Relaxed structures: amorphous Zn52Ga28W20 oxide

A learned potential made each cell by melting and quenching, and DFT then relaxed it at 0 K.

A cell of the glass, with its volume free (Ga10O59W8Zn20), relaxed in r2SCAN+rVV10:
97
Lattice="10.9294 0 0 0 10.9294 0 0 0 10.9294" pbc="T T T"
O 10.603 6.157 0.206
Zn 9.753 7.948 0.18
O 6.928 1.698 0.275
O 8.099 6.56 0.333
Ga 7.863 3.246 0.386
O 5.468 9.346 0.468
Zn 1.523 6.211 0.689
O 1.715 3.314 0.969
O 6.376 4.238 1.019
O 4.438 0.678 1.472
Zn 5.447 2.443 1.494
O 8.829 9.07 1.505
Zn 9.356 5.486 1.618
O 5.597 6.779 1.612
O 9.045 3.603 1.804
Zn 7.26 7.726 1.913
W 4.891 9.907 2.065
Ga 5.364 5.16 2.417
O 1.908 6.597 2.441
O 3.364 9.108 2.352
O 9.353 0.727 2.482
O 4.291 3.594 2.727
Zn 2.396 3.085 2.795
O 0.314 9.395 2.821
W 9.577 9.935 2.942
O 6.783 1.962 3.018
Ga 8.55 2.362 3.038
O 6.318 9.251 3.029
O 8.774 6.684 3.097
Zn 1.857 8.328 3.3
O 1.925 1.406 3.62
O 1.05 4.282 3.791
O 4.635 0.06 3.96
O 6.481 4.783 4.013
Ga 2.335 5.603 3.99
O 4.24 5.822 4.004
O 8.609 9.058 4.19
Ga 5.948 1.261 4.449
Zn 0.326 1.576 4.558
Ga 2.946 0.314 4.652
O 9.389 2.421 4.671
W 8.969 6.931 4.908
O 2.149 7.185 5.022
Zn 6.694 9.262 5.038
O 10.271 10.898 4.952
W 5.069 4.444 5.101
O 2.142 9.615 5.073
Zn 10.67 3.985 5.168
O 7.112 0.259 5.442
O 5.316 2.67 5.437
O 3.161 4.209 5.436
O 9.312 5.276 5.439
O 10.467 7.733 5.406
O 4.878 8.569 5.55
O 7.479 7.445 5.829
Ga 8.806 0.894 5.881
Zn 0.286 9.471 5.907
W 3.283 8.148 6.175
O 3.086 1.179 6.311
O 0.672 2.688 6.395
Ga 2.495 2.935 6.601
O 5.592 5.086 6.721
O 8.93 10.074 6.919
O 3.43 6.746 7.238
O 8.934 2.092 7.356
O 2.974 9.355 7.548
Zn 6.85 6.659 7.616
Zn 3.768 0.236 7.749
O 0.425 9.165 7.89
O 8.27 5.439 8.03
Ga 8.103 3.596 8.127
Zn 10.707 2.034 8.153
O 3.287 3.443 8.19
O 6.408 2.874 8.277
Ga 5.011 4.045 8.327
O 5.789 7.879 8.552
W 9.254 9.952 8.656
O 5.043 0.164 9.086
O 10.407 0.32 9.134
Zn 4.119 6.947 9.083
O 9.193 8.243 9.221
O 0.981 2.898 9.295
W 1.568 9.341 9.345
O 7.685 10.533 9.337
Zn 6.593 1.311 9.396
O 5.183 5.408 9.473
Zn 6.011 9.417 9.52
O 2.337 0.031 9.609
Zn 9.192 5.688 9.739
O 8.872 3.668 9.845
O 2.693 8.028 9.806
W 2.35 3.528 10.248
O 2.479 5.324 10.193
O 3.951 2.667 10.535
Zn 3.896 0.718 10.564
O 0.432 9.118 10.685
Zn 6.304 5.945 10.865

A cell of the glass, with its volume free (Ga10O59W8Zn20), relaxed in r2SCAN+rVV10:
97
Lattice="10.8842 0 0 0 10.8842 0 0 0 10.8842" pbc="T T T"
Zn 0.195 9.5 0.055
Ga 8.33 7.159 0.377
Zn 7.942 0.123 0.546
O 0.31 5.44 0.522
O 9.897 0.342 0.571
W 4.99 2.397 0.702
O 9.941 8.026 0.725
O 4.19 8.614 0.682
Zn 6.053 8.734 0.848
O 1.872 10.281 0.752
Zn 1.711 4.203 0.944
Zn 3.663 6.761 0.943
O 6.328 1.225 0.972
Zn 2.259 1.172 1.214
O 3.416 3.35 1.338
O 1.804 7.42 1.483
Ga 10.125 1.746 1.83
O 0.931 2.496 1.834
Ga 0.119 6.857 1.829
O 7.237 7.349 1.895
O 7.304 9.895 1.936
Zn 2.598 9.108 2.156
O 8.439 2.509 2.273
O 4 0.76 2.431
O 5.714 3.403 2.388
O 4.512 5.962 2.45
Zn 5.898 0.048 2.823
Ga 3.963 4.309 2.853
Zn 8.492 8.535 2.924
O 1.935 4.764 2.992
Zn 6.3 6.145 2.981
O 9.759 6.859 3.108
O 10.05 0.841 3.509
W 7.345 3.013 3.568
O 1.227 9.708 3.59
O 7.484 4.867 3.747
O 3.688 8.509 3.716
O 10.373 3.815 3.823
Ga 3.34 1.338 4.018
O 6.27 1.566 4.081
W 1.199 3.467 4.089
Zn 9.339 5.441 4.243
O 1.514 1.61 4.327
O 3.495 3.217 4.265
O 6.15 9.594 4.386
O 9.462 9.249 4.453
W 10.8 10.417 4.524
W 4.955 8.416 4.931
O 5.771 6.772 4.958
O 8.264 2.851 5.091
O 4.153 0.651 5.471
O 1.442 4.092 5.727
Ga 5.673 1.664 5.913
O 9.863 5.899 6.016
O 5.432 3.511 6.172
Zn 3.421 3.942 6.186
O 0.388 10.577 6.278
Zn 5.693 5.531 6.539
O 4.311 8.828 6.542
O 7.163 0.902 6.758
Zn 8.352 2.507 6.975
O 0.575 7.966 7.023
Zn 3.694 10.577 7.04
O 3.839 5.687 7.071
W 10.545 6.458 7.543
O 7.091 9.314 7.462
O 5.041 1.151 7.879
O 6.849 6.245 7.922
O 9.873 1.998 7.994
Ga 0.883 9.574 7.98
O 3.326 3.336 8.215
Zn 5.338 3.142 8.303
O 7.241 3.392 8.262
O 1.172 5.736 8.393
O 2.435 10.646 8.396
W 6.545 10.823 8.351
O 9.663 4.948 8.511
O 9.356 7.525 8.459
Ga 7.523 7.861 8.464
Ga 2.971 5.166 8.593
Zn 2.82 1.624 8.909
Ga 7.815 4.972 8.87
O 10.496 10.429 9.133
O 5.278 10.07 9.357
O 7.822 0.502 9.491
W 10.282 1.36 9.587
O 1.472 8.555 9.56
O 1.076 1.881 9.818
O 7.296 8.295 10.224
Zn 3.159 9.617 10.16
O 5.533 3.473 10.322
Zn 1.388 6.807 10.26
Zn 9.865 4.5 10.448
O 2.984 5.579 10.391
O 3.795 1.369 10.643
O 8.117 5.442 10.655
O 9.569 2.641 10.765

A cell of the glass, with its volume free (Ga12O63W8Zn21), relaxed in r2SCAN+rVV10:
104
Lattice="11.0981 0 0 0 11.0981 0 0 0 11.0981" pbc="T T T"
Zn 1.507 6.011 0.22
Ga 6.467 0.89 0.346
O 7.024 5.397 0.392
O 9.06 3.518 0.466
O 4.272 3.946 0.525
Zn 9.475 7.245 0.712
O 1.168 10.611 0.735
O 4.73 7.114 0.933
O 0.612 4.48 1.055
O 6.746 2.545 1.264
W 6.171 6.354 1.634
O 9.669 0.847 1.654
W 10.751 10.509 1.684
O 6.453 10.796 1.744
O 1.947 6.932 1.913
O 9.809 8.872 1.92
O 7.235 7.655 2.191
Zn 7.806 9.502 2.166
O 1.789 1.666 2.262
Zn 8.577 2.44 2.275
Zn 5.011 3.466 2.306
O 9.707 6.324 2.406
Ga 10.79 4.879 2.625
O 4.533 1.667 2.929
O 5.779 5.194 2.943
Ga 6.029 0.693 3.298
O 0.295 10.471 3.344
O 9.906 3.418 3.351
O 3.357 3.73 3.576
W 2.655 1.939 3.711
W 2.08 7.062 3.669
Zn 9.772 7.806 3.717
O 7.587 1.524 3.846
O 2.986 8.702 3.832
O 0.934 5.442 3.946
O 8.351 9.793 3.951
O 3.43 6.253 4.561
O 0.661 7.892 4.56
O 2.851 0.331 4.663
Zn 1.579 9.951 4.663
O 1.296 2.617 4.775
Zn 4.638 8.938 4.772
O 5.424 10.892 4.828
Ga 8.505 0.261 4.882
Ga 10.544 2.66 4.892
O 6.129 7.843 4.936
Ga 3.646 4.477 5.233
O 10.091 0.996 5.419
O 9.383 7.841 5.616
Zn 7.648 8.791 5.551
Zn 6.043 6.194 5.659
O 3.842 2.274 5.796
Zn 0.598 5.068 5.812
O 5.266 4.552 6.02
W 4.446 0.607 6.28
O 10.229 3.892 6.309
Ga 11 8.089 6.52
O 0.958 9.717 6.514
O 4.076 9.725 6.517
O 7.852 10.646 6.474
O 2.357 4.596 6.582
Zn 0.022 0.243 6.999
Zn 8.547 4.497 7.221
O 5.811 1.124 7.267
O 7.105 5.722 7.282
O 0.398 6.375 7.25
Zn 2.464 2.742 7.362
O 2.549 7.856 7.513
O 0.821 1.892 7.601
O 3.18 0.426 7.688
Zn 8.828 9.586 7.845
Zn 7.72 1.089 7.897
Zn 5.646 4.293 7.9
O 7.267 8.393 7.896
Zn 2.318 5.917 8.012
W 2.88 9.514 8.049
O 8.673 2.789 8.14
Ga 10.528 2.912 8.149
O 9.65 0.152 8.322
O 10.197 8.275 8.276
O 3.873 3.477 8.524
O 8.823 5.709 8.944
Ga 10.581 6.288 8.911
W 7.352 6.955 8.944
O 1.468 10.134 9.141
O 0.006 4.389 9.224
O 5.655 6.501 9.291
O 4.005 9.116 9.357
O 6.109 3.44 9.599
O 2.663 6.144 9.838
Zn 0.017 8.987 9.858
Ga 9.455 0.579 10.124
O 7.648 0.844 10.065
Zn 1.388 0.687 10.245
O 10.82 1.843 10.153
W 4.133 2.822 10.25
Zn 4.107 7.305 10.188
O 2.442 2.26 10.378
O 8.026 7.658 10.468
O 4.86 1.194 10.595
O 11.038 7.086 10.558
Ga 7.38 3.63 10.89
Ga 10.763 3.558 10.895
O 9.929 10.096 10.895

A cell of the glass, with its volume free (Ga10O60W8Zn21), relaxed in r2SCAN+rVV10:
99
Lattice="11.2051 0 0 0 11.2051 0 0 0 11.2051" pbc="T T T"
O 3.184 1.888 0.028
O 8.657 1.101 0.132
O 3.019 5.288 0.135
O 1.023 7.93 0.14
O 4.834 8.678 0.202
O 7.514 7.584 0.386
Zn 5.598 10.412 0.618
Zn 5.145 2.556 0.71
Ga 8.401 2.769 0.879
O 10.37 5.231 1.142
Ga 5.952 7.61 1.29
O 5.378 5.877 1.447
Zn 9.008 6.948 1.408
O 7.423 10.083 1.513
O 6.804 3.111 1.577
O 4.948 0.63 1.654
Zn 3.019 1.345 1.775
O 1.248 3.564 1.781
W 0.906 7.957 1.903
O 4.076 3.466 2.128
Zn 3.371 5.394 2.122
O 9.609 2.917 2.265
O 10.364 7.999 2.334
O 1.705 6.467 2.447
W 10.929 4.154 2.498
Zn 6.703 4.827 2.506
O 1.787 9.371 2.542
O 9.946 11.103 2.693
O 8.125 6.043 2.894
O 5.63 8.497 2.933
W 8.299 10.492 3.019
O 2.09 1.037 3.332
Zn 5.567 0.904 3.4
O 7.391 0.628 3.784
O 10.799 5.374 3.84
O 4.083 6.498 3.841
Ga 4.499 3.492 3.898
Zn 10.689 0.953 4.102
Zn 2.292 10.465 4.054
O 0.109 2.823 4.203
O 6.032 4.364 4.319
O 8.319 9.253 4.284
Ga 1.948 2.511 4.43
O 2.823 4.15 4.385
Ga 9.099 5.954 4.428
W 4.807 7.987 4.476
O 4.476 1.784 4.626
O 3.716 9.396 4.814
O 0.642 10.835 5.112
O 8.764 4.371 5.447
O 6.254 7.895 5.575
O 9.545 1.178 5.704
Ga 7.008 3.929 5.813
O 8.998 7.138 5.783
Zn 10.095 3.054 5.873
Zn 3.29 5.279 5.921
O 2.112 2.104 6.237
Ga 8.059 8.755 6.23
O 3.937 7.037 6.34
O 6.742 2.228 6.43
Ga 7.963 0.839 6.512
Zn 4.676 1.996 6.553
O 7.1 10.41 6.638
O 9.741 9.572 6.849
W 0.208 10.179 6.766
O 1.434 8.846 6.93
O 4.001 3.792 7.104
O 1.663 5.102 7.081
O 6.646 5.153 7.177
Zn 8.424 6.075 7.281
O 11.122 3.071 7.512
W 1.669 3.365 7.503
Zn 5.804 7.037 7.454
Ga 3.012 8.132 7.492
Zn 5.589 10.531 7.851
O 0.47 0.124 8.011
O 4.47 0.813 8.014
O 7.612 7.829 7.966
O 4.667 8.878 8.167
O 8.435 0.963 8.418
Zn 5.353 4.337 8.39
O 9.634 5.123 8.369
O 2.254 2.965 9.144
O 2.724 7.546 9.202
O 5.363 6.356 9.388
Zn 3.939 1.816 9.477
Ga 4.447 7.92 9.792
Zn 8.083 7.978 9.806
W 8.171 0.083 9.931
O 9.041 9.765 9.921
O 6.41 10.889 10.002
O 5.257 3.365 10.057
O 0.606 4.831 10.111
W 10.031 5.128 10.085
Zn 1.801 6.41 10.374
O 9.656 6.836 10.436
O 8.88 3.849 10.676
Zn 4.924 5.128 10.885
Zn 2.17 3.557 11.12
